Relaxed point defects in BaPb2Ti2O7 (Imm2)

Each is one defect in a periodic cell, named by the atoms that it adds and removes. Nearby atoms may have rearranged, and its site needn't be the most stable one. Unless it was free, the lattice is the bulk crystal's, which may come from another functional.

O in place of one Ba atom (Ba8O64Pb18Ti18, charge +2), loosely relaxed in r2SCAN:
108
Lattice="-11.7122 0 0 0 0 -12.4728 -5.8561 -10.4838 -6.2364" pbc="T T T"
O -13.667 -8.51 -16.769
O -9.741 -8.421 -16.847
O -5.878 -8.406 -16.842
Ba -15.663 -10.464 -16.71
Ba -11.687 -10.455 -16.695
Ba -7.814 -10.46 -16.67
Pb -11.635 -6.581 -16.384
Pb -7.849 -6.661 -16.263
O -9.783 -6.574 -14.786
O -5.802 -6.578 -14.787
O -13.694 -6.466 -14.79
O -15.584 -8.558 -14.732
O -7.811 -8.479 -14.727
O -11.73 -8.428 -14.748
Ti -5.855 -8.462 -14.457
Ti -13.664 -8.273 -14.479
Ti -9.835 -8.492 -14.411
Pb -13.644 -3.873 -14.229
Pb -9.827 -3.909 -14.235
Pb -5.793 -3.889 -14.239
O -13.721 -8.335 -12.662
O -11.644 -3.937 -12.705
O -7.828 -3.91 -12.723
O -3.927 -3.933 -12.739
O -9.758 -1.99 -12.663
O -5.866 -2.004 -12.653
O -1.933 -2.023 -12.678
O -5.861 -8.505 -12.648
O -9.74 -8.436 -12.62
Ba -15.59 -10.483 -12.518
Ti -7.819 -2.044 -12.469
Ti -11.717 -1.973 -12.41
Ti -3.886 -1.973 -12.436
Pb -11.747 -6.741 -12.214
Pb -7.83 -6.614 -12.152
Pb -3.867 -6.632 -12.174
O -15.629 -8.515 -10.578
O -7.809 -8.499 -10.576
O -13.7 -6.554 -10.617
O -5.867 -6.576 -10.622
O -9.745 -6.541 -10.626
O -11.696 -2.017 -10.582
O -7.857 -1.983 -10.554
O -3.866 -2.028 -10.611
O -11.717 -8.46 -10.524
Ti -13.654 -8.456 -10.331
Ti -9.792 -8.445 -10.335
Ti -5.856 -8.446 -10.328
Pb -10.047 -4 -10.277
Pb -5.607 -3.973 -10.269
Pb -13.703 -3.897 -10.088
Ti -7.834 -2.302 -8.667
O -5.843 -2.127 -8.748
O -7.78 -4.072 -8.557
O -11.721 -3.958 -8.633
O -3.896 -4.002 -8.64
O -13.667 -8.466 -8.507
O -9.765 -8.459 -8.504
O -5.859 -8.458 -8.491
O -9.712 -2.04 -8.479
O -1.982 -2.037 -8.466
O -11.717 -0.032 -8.45
O -3.9 -0.038 -8.457
Ba -11.71 -10.458 -8.34
Ba -7.783 -10.455 -8.337
Ba -15.641 -10.449 -8.325
Ti -11.754 -1.988 -8.277
Ti -4.011 -1.947 -8.306
O -7.634 -0.112 -8.205
Pb -7.794 -6.563 -8.071
Pb -11.774 -6.632 -8.044
Pb -3.879 -6.545 -8.031
O -6.971 -0.431 -6.957
O -7.41 -1.752 -6.618
O -13.667 -6.555 -6.489
O -9.793 -6.513 -6.507
O -5.821 -6.423 -6.511
O -4.108 -2.128 -6.457
O -11.713 -2.037 -6.462
O -15.631 -8.457 -6.377
O -11.715 -8.471 -6.396
O -7.798 -8.435 -6.421
O -13.671 -10.468 -6.339
Ba -2.018 -0.016 -6.266
Ti -9.756 -8.395 -6.204
Ti -5.862 -8.355 -6.197
Ti -13.675 -8.468 -6.132
Pb -9.891 -3.933 -6.095
Pb -13.662 -3.916 -6.01
Pb -5.753 -3.606 -5.846
O -7.679 -3.808 -4.921
O -4.054 -4.046 -4.579
O -11.693 -3.989 -4.536
O -9.708 -2.101 -4.419
O -1.983 -2.124 -4.392
O -11.715 -0.09 -4.277
O -5.845 -2.025 -4.205
O -7.87 -0.038 -4.195
O -3.831 -0.043 -4.182
Ti -11.698 -2.039 -4.133
Ti -7.8 -1.885 -4.058
Ti -3.905 -1.884 -4.076
Pb -3.992 -6.6 -3.926
O -11.694 -2.078 -2.309
O -3.867 -2.059 -2.262
O -7.84 -2.037 -2.248
O -3.889 -0.012 -0.117
O -0.006 -0.004 -0.086

O in place of one Ba atom (Ba8O64Pb18Ti18, charge +4), loosely relaxed in r2SCAN:
108
Lattice="-11.7122 0 0 0 0 -12.4728 -5.8561 -10.4838 -6.2364" pbc="T T T"
O -9.733 -8.382 -16.885
O -5.916 -8.426 -16.83
Ba -11.697 -10.456 -16.7
O -13.673 -8.481 -16.743
Pb -7.809 -6.674 -16.26
Pb -11.616 -6.573 -16.346
Pb -3.977 -6.607 -16.34
O -11.711 -8.418 -14.764
O -9.767 -6.553 -14.757
O -15.597 -8.586 -14.69
O -7.844 -8.511 -14.718
O -5.828 -6.617 -14.743
O -13.716 -6.486 -14.73
Ti -13.642 -8.31 -14.458
Ti -5.859 -8.502 -14.439
Ti -9.815 -8.432 -14.38
Pb -13.718 -3.861 -14.291
Pb -9.815 -3.856 -14.317
Pb -5.76 -3.843 -14.299
O -3.933 -3.92 -12.753
O -11.667 -3.974 -12.713
O -7.854 -3.923 -12.659
O -9.771 -1.961 -12.667
O -1.929 -2.005 -12.674
O -5.908 -8.557 -12.63
O -13.667 -8.388 -12.649
O -9.732 -8.432 -12.588
O -5.886 -1.976 -12.637
Ti -7.826 -2.117 -12.457
Ti -11.72 -2.133 -12.417
Ti -3.89 -1.954 -12.405
Pb -3.861 -6.604 -12.306
Pb -11.707 -6.713 -12.243
Pb -7.868 -6.608 -12.195
O -5.901 -6.559 -10.782
O -13.636 -6.516 -10.781
O -15.633 -8.465 -10.702
O -9.73 -6.545 -10.571
O -11.717 -2.026 -10.603
O -7.844 -1.939 -10.556
O -7.782 -8.479 -10.474
O -3.862 -2.095 -10.547
Ti -13.673 -8.39 -10.419
O -11.736 -8.427 -10.426
Ti -5.819 -8.393 -10.402
Pb -5.629 -4.095 -10.358
Ba -9.802 -0.041 -10.415
Ba -1.978 -0.029 -10.406
Ti -9.795 -8.445 -10.291
Pb -13.671 -4.024 -10.172
Pb -9.967 -4.027 -10.232
O -3.816 -4.832 -8.952
O -7.879 -4.103 -8.736
Ti -7.817 -2.32 -8.655
O -5.794 -2.298 -8.745
O -13.93 -8.239 -8.564
O -11.718 -3.99 -8.631
O -9.762 -8.481 -8.457
O -5.629 -8.144 -8.459
O -9.722 -2.071 -8.482
Ba -7.794 -10.457 -8.356
Ba -15.624 -10.433 -8.36
O -2.057 -2.154 -8.437
O -0.049 -0.081 -8.447
O -3.94 -0.046 -8.412
Ba -11.738 -10.416 -8.33
Ti -11.773 -2.044 -8.258
Ti -4.011 -1.844 -8.344
Pb -7.768 -6.517 -8.155
O -7.623 -0.133 -8.25
Pb -11.8 -6.556 -8.096
Pb -3.886 -6.637 -7.845
O -6.951 -0.479 -6.984
O -13.775 -6.465 -6.557
O -9.808 -6.482 -6.554
O -5.639 -5.796 -6.646
O -7.437 -1.816 -6.644
O -7.758 -8.334 -6.469
O -4.121 -2.353 -6.527
O -13.729 -10.327 -6.35
O -11.755 -8.389 -6.397
O -11.725 -2.047 -6.444
O -5.864 -10.399 -6.327
O -15.693 -8.284 -6.326
Ba -9.696 -0.035 -6.294
Ti -5.901 -8.603 -6.169
Ti -9.756 -8.32 -6.241
Ba -2.004 -0.018 -6.214
Ti -13.652 -8.473 -6.089
Pb -9.856 -3.915 -6.039
Pb -13.687 -3.888 -5.936
Pb -5.706 -3.764 -5.798
O -7.644 -3.814 -4.87
O -11.665 -3.953 -4.455
O -4.022 -4.005 -4.387
O -9.698 -2.083 -4.384
O -1.978 -2.073 -4.333
O -5.836 -2.005 -4.195
O -11.693 -0.03 -4.207
O -3.842 -0.031 -4.171
Ti -11.694 -2.03 -4.103
Ti -7.772 -1.876 -4.062
O -7.863 -0.011 -4.146
Ti -3.927 -1.888 -4.028
O -11.676 -2.063 -2.27
O -7.837 -2.049 -2.231
O -3.893 -2.01 -2.208
O -3.887 -0.02 -0.072

O in place of one Ba atom (Ba8O64Pb18Ti18, charge -2), loosely relaxed in r2SCAN:
108
Lattice="-11.7122 0 0 0 0 -12.4728 -5.8561 -10.4838 -6.2364" pbc="T T T"
O -13.648 -8.473 -16.866
O -5.881 -8.465 -16.852
O -9.782 -8.412 -16.849
Ba -7.801 -10.475 -16.702
Pb -11.822 -6.587 -16.38
Pb -7.746 -6.592 -16.388
Pb -3.889 -6.59 -16.327
O -9.761 -10.262 -14.919
O -5.819 -6.515 -14.87
O -9.768 -6.424 -14.901
O -11.721 -8.358 -14.757
O -7.811 -8.378 -14.766
O -13.71 -6.54 -14.845
O -5.904 -10.464 -14.667
O -15.616 -8.497 -14.727
Ti -5.861 -8.452 -14.494
Ti -9.793 -8.26 -14.478
Ti -13.633 -8.511 -14.435
Pb -13.719 -3.887 -14.296
Pb -9.774 -3.874 -14.334
Pb -5.837 -3.891 -14.307
O -11.733 -3.93 -12.768
O -7.847 -3.925 -12.796
O -3.908 -3.938 -12.795
O -5.878 -8.454 -12.679
O -9.678 -8.268 -12.677
O -9.787 -1.982 -12.668
O -5.871 -2.005 -12.674
O -1.974 -1.997 -12.667
O -13.708 -8.42 -12.643
Ba -7.853 -10.467 -12.505
Ti -7.835 -2.039 -12.452
Ti -11.73 -2.051 -12.43
Ti -3.926 -2.017 -12.419
Pb -11.746 -6.626 -12.153
Pb -3.883 -6.607 -12.161
Pb -7.842 -6.581 -12.141
O -13.683 -6.53 -10.666
O -15.622 -8.484 -10.594
O -7.816 -8.468 -10.591
O -11.711 -8.437 -10.553
O -5.84 -6.558 -10.629
O -9.754 -6.525 -10.617
O -3.917 -2.053 -10.601
O -11.751 -2.004 -10.6
O -7.85 -2.025 -10.63
O -13.695 -10.48 -10.473
O -5.874 -10.478 -10.525
Ti -13.647 -8.534 -10.371
Ti -9.798 -8.478 -10.357
Ba -9.777 -0.004 -10.43
Ba -5.895 -0.004 -10.428
Ti -5.868 -8.472 -10.339
Pb -13.702 -3.89 -10.109
Pb -9.755 -3.855 -10.076
Pb -5.91 -3.897 -10.127
O -3.957 -4.048 -8.598
O -11.791 -3.909 -8.602
O -7.875 -3.943 -8.609
O -5.891 -2.123 -8.602
O -13.66 -8.485 -8.541
O -9.768 -8.484 -8.536
O -5.872 -8.496 -8.517
O -9.795 -1.994 -8.483
O -2.055 -1.971 -8.46
O -7.829 -0.003 -8.447
Ti -3.951 -2.123 -8.157
Ti -11.723 -2.022 -8.241
Ti -7.756 -1.993 -8.197
Pb -11.755 -6.601 -8.06
Pb -7.836 -6.575 -8.052
Pb -3.928 -6.585 -8.092
O -4.347 -0.369 -7.413
O -13.689 -6.558 -6.57
O -5.863 -6.554 -6.57
O -9.767 -6.532 -6.57
O -11.719 -8.463 -6.463
O -13.667 -10.471 -6.373
O -5.882 -10.469 -6.357
O -15.629 -8.499 -6.434
O -7.828 -8.466 -6.439
O -7.833 -2.074 -6.407
O -11.737 -2.006 -6.43
O -9.78 -10.479 -6.334
O -3.876 -2.44 -6.322
Ba -9.723 -0.003 -6.27
Ti -13.691 -8.473 -6.217
Ti -5.861 -8.467 -6.207
Ti -9.777 -8.437 -6.188
Pb -13.731 -3.941 -5.852
Pb -9.733 -3.891 -5.909
Pb -5.817 -3.886 -5.878
O -11.663 -3.932 -4.372
O -7.888 -3.939 -4.373
O -9.772 -1.979 -4.361
O -3.889 -4.037 -4.253
O -5.862 -2.088 -4.269
O -1.959 -2.033 -4.346
O -3.875 -0.03 -4.246
Ti -11.719 -2.022 -4.104
Ti -7.793 -1.987 -4.118
Ti -3.933 -1.971 -4.111
O -11.723 -1.986 -2.28
O -7.837 -1.991 -2.287
O -3.902 -2.003 -2.277
Ba -9.776 -0.004 -2.119
Ba -5.862 -0.008 -2.133
Ba -1.966 0.001 -2.109

O in place of one Ba atom (Ba8O64Pb18Ti18, charge -4), loosely relaxed in r2SCAN:
108
Lattice="-11.7122 0 0 0 0 -12.4728 -5.8561 -10.4838 -6.2364" pbc="T T T"
O -13.796 -8.401 -17.015
O -9.645 -8.389 -17.005
O -5.83 -8.405 -16.877
Ba -15.599 -10.424 -16.663
Ba -7.82 -10.405 -16.655
Pb -11.727 -6.678 -16.427
Pb -15.467 -6.77 -16.195
Pb -8.015 -6.778 -16.142
O -11.751 -8.613 -15.377
O -15.604 -8.501 -14.704
O -7.738 -8.491 -14.699
O -13.494 -6.702 -14.679
O -9.962 -6.739 -14.675
O -5.807 -6.543 -14.697
O -9.802 -10.455 -14.62
Ti -5.83 -8.402 -14.41
Pb -5.838 -3.981 -14.295
Pb -13.626 -3.913 -14.268
Pb -9.826 -3.905 -14.265
Ti -13.333 -8.558 -14.205
Ti -10.205 -8.587 -14.17
O -11.761 -8.51 -13.097
O -7.821 -3.967 -12.82
O -3.887 -3.96 -12.831
O -11.717 -3.93 -12.826
O -9.767 -2.071 -12.71
O -5.854 -2.062 -12.731
O -1.943 -2.067 -12.71
O -5.829 -8.487 -12.571
Ti -7.812 -2.06 -12.482
Ti -3.891 -2.034 -12.471
O -14.031 -8.412 -12.417
O -9.454 -8.415 -12.406
Ti -11.717 -1.978 -12.393
Pb -7.855 -6.648 -12.122
Pb -3.865 -6.639 -12.112
Pb -11.699 -6.486 -11.93
O -7.822 -2.021 -10.661
O -11.716 -1.992 -10.574
O -3.885 -2.006 -10.65
Ba -5.859 -0.087 -10.606
O -13.688 -10.479 -10.477
O -5.883 -6.561 -10.531
O -13.729 -6.488 -10.525
O -9.611 -6.501 -10.473
Ti -13.644 -8.605 -10.421
Ti -9.778 -8.607 -10.41
O -15.642 -8.473 -10.408
O -7.768 -8.514 -10.446
O -11.7 -8.383 -10.398
Ti -5.854 -8.483 -10.291
Pb -13.722 -3.856 -10.085
Pb -9.699 -3.855 -10.08
Pb -5.857 -3.917 -10.079
O -11.733 -3.934 -8.634
O -7.789 -3.935 -8.625
O -3.912 -3.913 -8.605
O -5.855 -2.04 -8.581
O -13.68 -8.508 -8.513
O -9.711 -8.527 -8.499
O -5.868 -8.521 -8.454
O -9.733 -2.007 -8.507
O -1.982 -1.969 -8.505
O -11.693 -0.033 -8.426
O -7.791 -0.001 -8.391
Pb -7.929 -6.657 -8.295
Ti -11.717 -1.99 -8.29
Pb -3.821 -6.671 -8.237
Pb -11.754 -6.644 -8.202
Ti -7.748 -1.941 -8.197
Ti -3.956 -1.947 -8.195
O -13.658 -6.527 -6.661
O -9.767 -6.52 -6.657
O -15.641 -8.49 -6.543
O -11.708 -8.497 -6.477
O -7.779 -8.489 -6.499
O -5.831 -6.478 -6.534
O -11.713 -2.032 -6.467
O -7.824 -2.049 -6.419
O -3.882 -2.035 -6.416
Ti -13.691 -8.447 -6.34
Ti -9.741 -8.404 -6.343
Ba -9.753 -0.028 -6.274
Ba -1.957 -0.005 -6.283
Ti -5.865 -8.291 -6.25
Pb -5.856 -3.967 -5.989
Pb -13.675 -3.919 -6.002
Pb -9.749 -3.92 -6.006
O -11.705 -3.95 -4.527
O -7.8 -3.955 -4.517
O -3.905 -3.954 -4.519
O -9.754 -2.039 -4.4
O -1.947 -2.035 -4.399
O -5.855 -2.052 -4.302
O -11.7 -0.038 -4.28
Ti -11.712 -2.053 -4.166
Ti -7.776 -2.081 -4.165
Ti -3.937 -2.068 -4.169
O -3.873 -0.007 -4.233
O -11.703 -2.076 -2.338
O -7.843 -2.056 -2.331
O -3.867 -2.062 -2.336
Ba -5.853 -0.05 -2.176
Ba -9.777 -0.038 -2.139
Ba -1.932 -0.038 -2.13
O -7.815 -0.051 -0.184
O -3.895 -0.068 -0.176
O -11.709 -0.094 -0.118

O in place of one Ba atom (Ba8O64Pb18Ti18, charge +1, atomic moments summing to 0.9 μB), loosely relaxed in r2SCAN:
108
Lattice="-11.7122 0 0 0 0 -12.4728 -5.8561 -10.4838 -6.2364" pbc="T T T"
O -13.657 -8.531 -16.76
O -9.747 -8.433 -16.847
O -5.881 -8.436 -16.833
Ba -15.667 -10.479 -16.701
Ba -11.675 -10.471 -16.677
Ba -7.807 -10.467 -16.665
Pb -11.617 -6.593 -16.39
Pb -7.848 -6.648 -16.275
O -11.728 -8.415 -14.753
O -9.772 -6.563 -14.812
O -5.798 -6.566 -14.822
O -13.704 -6.458 -14.82
O -15.579 -8.549 -14.744
O -7.81 -8.47 -14.728
Ti -5.857 -8.46 -14.481
Ti -13.666 -8.268 -14.493
Ti -9.83 -8.502 -14.417
Pb -13.667 -3.866 -14.281
Pb -9.82 -3.918 -14.254
Pb -5.779 -3.89 -14.28
O -3.924 -3.94 -12.783
O -5.857 -8.483 -12.669
O -13.722 -8.331 -12.677
O -11.645 -3.94 -12.74
O -7.833 -3.924 -12.731
O -9.752 -1.994 -12.657
O -5.868 -2.017 -12.665
O -1.938 -2.025 -12.695
O -9.743 -8.431 -12.628
Ba -15.604 -10.47 -12.508
Ti -7.816 -2.066 -12.474
Ti -3.889 -1.985 -12.46
Ti -11.718 -1.988 -12.427
Pb -11.754 -6.728 -12.212
Pb -3.868 -6.625 -12.166
Pb -7.829 -6.603 -12.148
O -15.629 -8.497 -10.58
O -7.815 -8.477 -10.578
O -13.694 -6.553 -10.634
O -5.87 -6.568 -10.632
O -9.759 -6.536 -10.642
O -11.704 -2.025 -10.598
O -7.833 -1.983 -10.551
O -3.879 -2.04 -10.638
O -11.718 -8.454 -10.537
Ti -13.652 -8.48 -10.331
Ti -9.799 -8.459 -10.343
Ti -5.858 -8.448 -10.325
Pb -10.036 -4.007 -10.276
Pb -5.572 -3.954 -10.25
Pb -13.693 -3.897 -10.09
Ti -7.832 -2.318 -8.666
O -5.842 -2.146 -8.696
O -7.823 -4.086 -8.615
O -11.719 -3.951 -8.648
O -3.858 -3.975 -8.631
O -13.67 -8.46 -8.506
O -9.767 -8.456 -8.509
O -5.861 -8.47 -8.493
O -9.709 -2.036 -8.494
O -1.966 -2.015 -8.493
O -3.903 -0.019 -8.454
O -11.706 -0.026 -8.443
Ba -15.628 -10.456 -8.328
Ba -11.716 -10.455 -8.346
Ba -7.797 -10.464 -8.349
Ti -11.751 -1.996 -8.265
Ti -3.987 -1.956 -8.232
O -7.638 -0.094 -8.208
Pb -7.804 -6.599 -8.079
Pb -11.775 -6.621 -8.025
Pb -3.86 -6.581 -8.023
O -7.013 -0.43 -6.953
O -7.49 -1.74 -6.624
O -13.675 -6.568 -6.486
O -9.784 -6.518 -6.499
O -5.826 -6.502 -6.503
O -11.715 -2.027 -6.454
O -15.621 -8.479 -6.379
O -11.712 -8.473 -6.402
O -7.808 -8.462 -6.426
O -3.958 -2.068 -6.426
O -13.661 -10.473 -6.333
Ba -2.01 -0.005 -6.262
Ti -9.755 -8.41 -6.202
Ti -5.866 -8.401 -6.187
Ti -13.667 -8.49 -6.124
Pb -9.85 -3.916 -6.002
Pb -13.706 -3.888 -5.949
Pb -5.8 -3.76 -5.912
O -7.786 -3.79 -4.726
O -11.658 -3.965 -4.48
O -3.992 -3.998 -4.497
O -1.963 -2.087 -4.359
O -9.739 -2.01 -4.396
O -11.73 -0.042 -4.272
O -5.858 -2.029 -4.238
O -7.857 -0.011 -4.204
O -3.852 -0.025 -4.198
Ti -11.696 -2.013 -4.12
Ti -3.942 -1.908 -4.118
Ti -7.791 -1.914 -4.049
Pb -3.984 -6.579 -3.939
O -11.688 -2.047 -2.291
O -3.892 -2.048 -2.281
O -7.834 -2.027 -2.23
O -11.717 -0.013 -0.101
O -3.897 -0.016 -0.121

O in place of one Ba atom (Ba8O64Pb18Ti18, charge +5, atomic moments summing to 0.9 μB), loosely relaxed in r2SCAN:
108
Lattice="-11.7122 0 0 0 0 -12.4728 -5.8561 -10.4838 -6.2364" pbc="T T T"
O -9.728 -8.38 -16.877
O -5.915 -8.421 -16.828
Ba -11.688 -10.448 -16.728
O -13.675 -8.472 -16.729
Pb -3.988 -6.614 -16.374
Pb -7.828 -6.695 -16.258
O -11.72 -8.395 -14.762
O -9.768 -6.56 -14.762
O -15.586 -8.594 -14.682
O -7.85 -8.512 -14.72
O -5.817 -6.622 -14.744
O -13.744 -6.439 -14.723
Ti -13.656 -8.239 -14.471
Ti -5.875 -8.491 -14.443
Ti -9.83 -8.437 -14.381
Pb -13.714 -3.861 -14.296
Pb -9.835 -3.859 -14.323
Pb -5.75 -3.862 -14.274
O -13.674 -8.383 -12.655
O -11.666 -3.965 -12.704
O -3.94 -3.925 -12.728
O -9.774 -1.96 -12.67
O -5.919 -8.552 -12.631
O -9.744 -8.437 -12.587
O -7.849 -3.922 -12.65
O -5.89 -1.977 -12.631
O -1.935 -2.003 -12.646
Ti -7.833 -2.118 -12.487
Ti -11.722 -2.123 -12.405
Ti -3.89 -1.966 -12.399
Pb -3.866 -6.598 -12.293
Pb -11.715 -6.716 -12.245
Pb -7.869 -6.605 -12.212
O -5.912 -6.552 -10.777
O -13.634 -6.518 -10.766
O -15.638 -8.456 -10.684
O -9.729 -6.549 -10.567
O -11.708 -2.015 -10.591
O -7.861 -1.931 -10.564
O -7.786 -8.484 -10.468
O -3.882 -2.098 -10.521
Ti -13.674 -8.388 -10.416
O -11.733 -8.432 -10.429
Ti -5.834 -8.378 -10.391
Pb -5.611 -4.11 -10.373
Ba -9.809 -0.027 -10.425
Ba -1.973 -0.016 -10.397
Ti -9.798 -8.451 -10.286
Pb -10.006 -4.08 -10.278
Pb -13.671 -4.031 -10.152
O -3.829 -4.857 -8.957
O -7.929 -4.138 -8.798
Ti -7.834 -2.371 -8.733
O -5.844 -2.308 -8.711
O -13.912 -8.256 -8.559
O -11.69 -3.975 -8.62
O -5.635 -8.15 -8.457
Ba -15.619 -10.449 -8.362
O -9.765 -8.477 -8.449
O -2.065 -2.147 -8.43
O -9.683 -2.023 -8.428
Ti -4.014 -1.874 -8.357
O -3.968 -0.073 -8.392
O -0.047 -0.082 -8.436
Ba -7.793 -10.461 -8.349
Ba -11.741 -10.419 -8.316
Ti -11.772 -2.038 -8.261
Pb -7.786 -6.546 -8.167
O -7.545 -0.077 -8.233
Pb -11.807 -6.567 -8.093
Pb -3.872 -6.648 -7.853
O -6.965 -0.382 -7.019
O -7.361 -1.632 -6.669
O -13.776 -6.476 -6.563
O -5.599 -5.851 -6.61
O -7.759 -8.336 -6.467
O -9.807 -6.491 -6.541
O -4.139 -2.407 -6.538
O -11.749 -8.397 -6.39
O -11.737 -2.051 -6.444
O -5.864 -10.393 -6.325
O -13.721 -10.328 -6.343
O -15.684 -8.301 -6.341
Ba -9.784 -0.013 -6.26
Ti -5.9 -8.591 -6.167
Ti -9.751 -8.328 -6.24
Ba -2.02 -0.025 -6.21
Ti -13.648 -8.475 -6.079
Pb -9.863 -3.91 -6.083
Pb -13.664 -3.891 -5.943
Pb -5.622 -3.835 -5.758
O -7.608 -3.734 -5.036
O -11.667 -3.955 -4.462
O -9.677 -2.096 -4.409
O -3.991 -4.027 -4.339
O -1.971 -2.075 -4.326
O -5.82 -2.031 -4.172
O -11.688 -0.037 -4.212
O -7.852 -0.017 -4.167
O -3.851 -0.036 -4.159
Ti -11.692 -2.029 -4.105
Ti -7.763 -1.871 -4.058
Ti -3.918 -1.892 -4.002
Pb -11.592 -6.576 -3.912
O -11.671 -2.071 -2.273
O -7.834 -2.054 -2.231
O -3.887 -2.007 -2.184
O -3.892 -0.03 -0.054

O in place of one Ba atom (Ba8O64Pb18Ti18, charge +3, atomic moments summing to 0.9 μB), loosely relaxed in r2SCAN:
108
Lattice="-11.7122 0 0 0 0 -12.4728 -5.8561 -10.4838 -6.2364" pbc="T T T"
O -9.753 -8.382 -16.878
O -5.904 -8.448 -16.795
Ba -11.653 -10.478 -16.694
O -13.639 -8.533 -16.71
Pb -11.608 -6.572 -16.367
Pb -7.827 -6.637 -16.275
O -11.706 -8.389 -14.766
O -5.8 -6.589 -14.799
O -13.728 -6.465 -14.764
O -9.759 -6.517 -14.796
O -9.778 -10.473 -14.655
O -15.582 -8.592 -14.705
O -7.836 -8.475 -14.736
Ti -5.857 -8.473 -14.486
Ti -13.651 -8.273 -14.484
Ti -9.812 -8.41 -14.39
Pb -9.821 -3.877 -14.289
Pb -13.734 -3.807 -14.327
Pb -5.737 -3.82 -14.327
O -3.917 -3.918 -12.785
O -5.907 -8.517 -12.676
O -13.659 -8.387 -12.67
O -11.636 -3.939 -12.694
O -7.868 -3.915 -12.663
O -5.875 -1.997 -12.661
O -1.936 -2.004 -12.688
O -9.736 -8.404 -12.603
O -9.757 -1.939 -12.634
Ba -7.849 -10.464 -12.453
Ti -7.813 -2.102 -12.471
Ti -11.721 -2.075 -12.417
Ti -3.893 -1.964 -12.409
Pb -3.866 -6.582 -12.304
Pb -11.741 -6.683 -12.235
Pb -7.84 -6.587 -12.184
O -15.633 -8.452 -10.752
O -13.652 -6.508 -10.798
O -5.889 -6.539 -10.777
O -9.755 -6.517 -10.594
O -3.878 -2.089 -10.575
O -11.725 -2.01 -10.6
O -5.862 -10.48 -10.486
Ti -13.682 -8.447 -10.459
O -7.799 -8.441 -10.505
O -7.796 -1.942 -10.538
O -9.707 -10.482 -10.423
O -13.723 -10.45 -10.401
O -11.739 -8.406 -10.433
Ti -5.815 -8.419 -10.422
Ba -9.81 -0.038 -10.442
Ba -1.979 -0.015 -10.429
Ti -9.799 -8.43 -10.311
Pb -5.606 -4.107 -10.278
Pb -9.99 -4.046 -10.274
Pb -13.707 -4.037 -10.14
O -3.858 -4.86 -8.811
O -7.825 -4.127 -8.73
O -11.731 -3.986 -8.678
Ti -7.818 -2.349 -8.682
O -13.952 -8.239 -8.592
O -5.757 -2.291 -8.635
O -9.758 -8.448 -8.473
O -5.619 -8.276 -8.549
O -9.691 -2.072 -8.478
O -2.054 -2.147 -8.464
O -0.046 -0.083 -8.456
Ba -7.795 -10.45 -8.356
Ba -11.721 -10.423 -8.35
Ba -15.631 -10.456 -8.341
Ti -11.783 -2.043 -8.281
Ti -3.982 -1.788 -8.221
O -7.562 -0.147 -8.21
Pb -11.817 -6.579 -8.073
Pb -7.752 -6.598 -8.141
Pb -3.878 -6.753 -7.832
O -6.985 -0.473 -6.938
O -7.466 -1.769 -6.611
O -13.806 -6.533 -6.51
O -9.799 -6.485 -6.531
O -5.662 -6.454 -6.542
O -11.742 -2.056 -6.469
O -11.749 -8.401 -6.414
O -7.782 -8.379 -6.449
O -3.94 -2.098 -6.42
O -13.649 -10.392 -6.337
O -5.884 -10.394 -6.333
O -15.621 -8.491 -6.323
Ba -9.756 -0.018 -6.307
Ti -9.759 -8.335 -6.233
Ti -13.652 -8.528 -6.055
Ti -5.885 -8.506 -6.131
Pb -9.847 -3.916 -5.981
Pb -13.724 -3.852 -5.925
Pb -5.791 -3.772 -5.898
O -7.798 -3.771 -4.673
O -4.002 -3.988 -4.417
O -11.638 -3.936 -4.431
O -9.738 -1.979 -4.38
O -1.957 -2.062 -4.33
O -5.865 -1.99 -4.21
Ti -11.695 -2.013 -4.096
Ti -3.958 -1.875 -4.117
Ti -7.794 -1.906 -4.031
Pb -3.979 -6.55 -3.927
O -11.682 -2.033 -2.265
O -3.9 -2.024 -2.27
O -7.84 -2.019 -2.204
O -3.9 -0.016 -0.09
